Relaxed structures from a DFT study of O on N's site next to a vacancy of Si in Si2N2O (Cmc21)

They can include metastable forms, forms that only their symmetry keeps from distorting, and reference structures, such as a clean host or a free molecule. Many lattices were held, and may come from another functional. Learned potentials proposed many of the starting structures, and made any amorphous part.

A supercell with the defect (63 N, 33 O and 63 Si atoms, charge -2, net moment 1 μB), relaxed in HSE06:
159
Lattice="4.4423 8.2515 -9.7118 -4.4423 -8.2515 -9.7118 -13.327 -2.7505 0" pbc="T T T"
N -1.96 -0.687 -18.661
Si -11.735 -3.567 -16.995
Si -7.311 -0.858 -16.986
Si -10.459 -0.821 -16.993
Si -1.565 -0.833 -16.993
O -13.318 -3.894 -16.779
O -8.89 -1.138 -16.71
N -11.408 -2.04 -16.255
N -6.892 0.677 -16.303
N -6.391 -2.102 -16.231
N -2.481 -2.08 -16.241
N -1.943 0.673 -16.235
Si -11.759 -1.912 -14.569
Si -6.003 -1.942 -14.568
Si -2.847 -1.931 -14.569
Si -10.439 0.83 -14.58
Si -7.281 0.828 -14.625
Si -1.573 0.836 -14.566
Si -10.464 -4.691 -14.526
Si -7.357 -4.671 -14.526
O -8.858 1.139 -14.384
O -8.889 -4.229 -14.348
O -4.427 -1.625 -14.335
O -0.009 1.191 -14.336
N -10.775 -6.156 -13.867
N -11.4 -3.402 -13.834
N -6.361 -3.448 -13.802
N -2.448 -3.428 -13.815
N -10.825 -0.664 -13.826
N -6.91 -0.674 -13.834
N -1.955 -0.67 -13.815
N -6.395 2.076 -13.841
N -2.517 2.071 -13.817
Si -7.301 -0.821 -12.157
Si -6.036 1.933 -12.164
Si -11.744 -3.575 -12.15
Si -5.946 -3.56 -12.141
Si -2.799 -3.573 -12.142
Si -10.462 -0.838 -12.146
Si -1.565 -0.814 -12.143
Si -2.887 1.912 -12.144
Si -1.57 4.642 -12.143
Si 1.586 4.662 -12.143
Si -7.352 -6.3 -12.021
O -4.373 -3.864 -11.908
O -13.335 -3.847 -11.924
O -8.872 -1.142 -11.934
O -4.465 1.617 -11.919
O 0.009 4.332 -11.931
N -10.889 -4.833 -11.478
N -15.219 -7.583 -11.384
N -6.785 -4.812 -11.359
N -2.45 -2.073 -11.374
N -11.397 -2.045 -11.412
N -6.354 -2.049 -11.391
N -10.81 0.687 -11.392
N -6.94 0.688 -11.392
N -2.002 0.665 -11.377
N -6.405 3.431 -11.39
N -2.487 3.404 -11.377
N 1.931 6.175 -11.376
O -11.563 -7.789 -11.295
O -8.822 -6.457 -11.325
Si -9.83 -5.502 -10.39
Si -16.176 -10.182 -9.72
Si -11.773 -7.537 -9.713
Si -14.873 -7.424 -9.705
Si -5.991 -7.441 -9.705
Si -7.207 -4.667 -9.706
Si -11.781 -1.974 -9.713
Si -5.992 -1.892 -9.71
Si -2.83 -1.908 -9.706
Si -10.462 0.806 -9.711
Si -7.31 0.835 -9.71
Si -1.562 0.844 -9.715
Si -2.872 3.545 -9.704
Si -6.02 3.57 -9.712
Si -1.586 6.267 -9.698
Si 1.562 6.317 -9.703
O -8.813 -4.486 -9.588
O -0.027 1.294 -9.576
O -4.419 -7.13 -9.47
O -4.41 -1.584 -9.48
O -8.886 1.146 -9.478
O -4.443 3.899 -9.5
O -0.017 6.623 -9.458
O -13.306 -7.103 -9.406
N -10.645 -6.402 -9.125
N -15.254 -8.936 -8.963
N -11.533 -3.423 -8.988
N -2.482 -3.43 -8.96
N -10.848 -0.683 -8.966
N -6.922 4.826 -8.964
N 1.949 4.814 -8.954
N -11.447 -9.048 -8.95
N -6.829 -6.164 -8.929
N -6.366 -3.392 -8.936
N -6.922 -0.666 -8.95
N -1.906 -0.671 -8.938
N -2.533 2.044 -8.939
N -6.398 2.076 -8.945
N -1.928 4.759 -8.936
Si -10.417 -6.317 -7.408
Si -11.779 -3.576 -7.383
Si -7.272 -6.317 -7.285
Si -6.007 -3.551 -7.264
Si -2.862 -3.566 -7.288
Si -10.473 -0.861 -7.303
Si -7.324 -0.805 -7.268
Si -1.555 -0.817 -7.252
Si -2.9 1.909 -7.264
Si -1.568 4.631 -7.258
Si 1.589 4.654 -7.279
Si -6.046 1.941 -7.244
O -8.848 -6.617 -7.076
O -8.891 -1.175 -7.07
O -4.434 -3.888 -7.044
O -4.468 1.595 -7.04
O 0.013 4.343 -7.021
O -13.34 -3.894 -6.923
N -10.854 -4.847 -6.603
N -15.27 -7.558 -6.539
N -6.912 -4.812 -6.521
N -11.394 -2.08 -6.52
N -6.394 -2.054 -6.51
N -2.509 -2.062 -6.528
N -10.812 0.667 -6.532
N -6.97 0.689 -6.511
N -1.988 0.677 -6.49
N -2.488 3.399 -6.486
N -6.35 3.481 -6.548
Si -10.492 -4.676 -4.931
Si -7.335 -4.67 -4.862
Si -11.805 -1.929 -4.875
Si -2.875 -1.93 -4.854
Si -10.43 0.804 -4.86
Si -6.033 -1.913 -4.834
Si -1.639 0.842 -4.811
Si -7.25 0.891 -4.78
O -8.914 -4.351 -4.668
O -4.448 -1.648 -4.602
O -8.873 1.074 -4.569
O -0.056 1.161 -4.591
N -11.412 -3.445 -4.124
N -6.417 -3.437 -4.092
N -2.464 -3.427 -4.1
N -10.89 -0.682 -4.102
N -6.926 -0.683 -4.067
N -1.98 -0.683 -4.082
N -2.618 2.051 -4.024
Si -10.471 -0.853 -2.452
Si -11.77 -3.587 -2.449
Si -7.347 -0.905 -2.431
Si -1.589 -0.833 -2.42
O -8.92 -1.278 -2.258
O -13.342 -3.919 -2.195
N -11.407 -2.076 -1.687
N -6.395 -2.119 -1.659
N -1.943 0.668 -1.66
